Relaxed surfaces of CoAlNa2O4 (Imma)

Miller indices refer to the conventional cell with roughly a = 6.0 Å, b = 6.0 Å, c = 8.4 Å. A slab's termination, or an adsorbate's site, needn't be the most stable one. Unless it was free, the lattice is the bulk crystal's, which may come from another functional.

A (110) slab (6 Al, 6 Co, 12 Na and 24 O atoms), relaxed in r2SCAN:
48
Lattice="5.9139 0 0 -0.0003 5.9139 0 0 0 25.5757" pbc="T T F"
Na 4.483 4.506 7.216
Na 4.479 1.496 7.324
O 2.731 0.003 7.442
O 0.331 0 7.457
Co 1.529 1.475 7.68
O 0.259 3.037 7.701
O 2.786 3.033 7.685
Al 1.536 4.504 7.753
O 1.536 1.77 9.514
Na 0.025 0.069 9.648
Na 3.065 0.07 9.649
Al 0.021 3.036 9.632
O 1.521 4.296 9.581
Co 3.038 3.027 9.655
O 4.523 1.752 9.775
O 4.509 4.291 9.779
O 3.272 3.033 11.603
O 5.807 3.027 11.583
Na 1.575 1.576 11.737
Al 4.534 1.578 11.742
Co 4.532 4.535 11.738
Na 1.574 4.533 11.764
O 3.254 0.125 11.891
O 5.798 0.12 11.881
O 4.542 1.413 13.684
O 4.547 4.783 13.694
Co 0.132 0.135 13.837
Al 3.089 0.134 13.834
Na 0.134 3.093 13.811
Na 3.091 3.092 13.838
O 1.634 1.395 13.972
O 1.641 4.774 13.993
O 2.916 0.145 15.801
O 0.377 0.159 15.797
Co 1.64 1.629 15.92
Na 4.598 1.602 15.927
Al 1.632 4.647 15.944
Na 4.598 4.642 15.928
O 0.371 3.146 15.995
O 2.898 3.132 16.062
Al 0.163 3.131 17.823
O 1.634 1.882 17.891
Co 3.192 3.139 17.895
O 1.631 4.409 17.875
O 4.664 1.936 18.133
O 4.667 4.337 18.119
Na 3.171 0.189 18.252
Na 0.162 0.184 18.36

A (001) slab (6 Al, 6 Co, 12 Na and 24 O atoms), relaxed in r2SCAN with the first 16 atoms held:
48
Lattice="5.847 0 0 0 5.9797 0 0 0 25.5609" pbc="T T F"
O 2.924 0.218 11.592
O 2.924 2.772 11.592
Al 1.462 1.495 11.715
Al 4.385 1.495 11.715
Na 1.462 4.485 11.715
Na 4.385 4.485 11.715
O 0 0.218 11.838
O 0 2.772 11.838
O 1.266 1.495 13.643
O 4.581 1.495 13.643
Co 0 0 13.806
Na 2.924 0 13.806
Co 0 2.99 13.806
Na 2.924 2.99 13.806
O 1.266 4.485 13.969
O 4.581 4.485 13.969
Na 1.442 1.495 7.277
Na 4.405 1.495 7.277
O 0 3.277 7.415
O 0 5.693 7.415
O 2.924 3.232 7.61
O 2.924 5.737 7.61
Al 1.424 4.485 7.689
Al 4.423 4.485 7.689
O 1.665 4.485 9.521
O 4.182 4.485 9.521
Na 0 0.04 9.616
Co 2.924 0.015 9.629
Na 0 2.95 9.616
Co 2.924 2.975 9.629
O 1.668 1.495 9.766
O 4.179 1.495 9.766
O 0 3.205 15.782
O 0 5.764 15.782
Na 1.422 1.495 15.891
Na 4.425 1.495 15.891
Al 1.416 4.485 15.911
Al 4.431 4.485 15.911
O 2.924 3.215 15.991
O 2.924 5.754 15.991
Co 2.924 0.026 17.839
Co 2.924 2.964 17.839
O 1.653 4.485 17.799
O 4.194 4.485 17.799
O 1.742 1.495 18.082
O 4.105 1.495 18.082
Na 0 0.035 18.283
Na 0 2.955 18.283
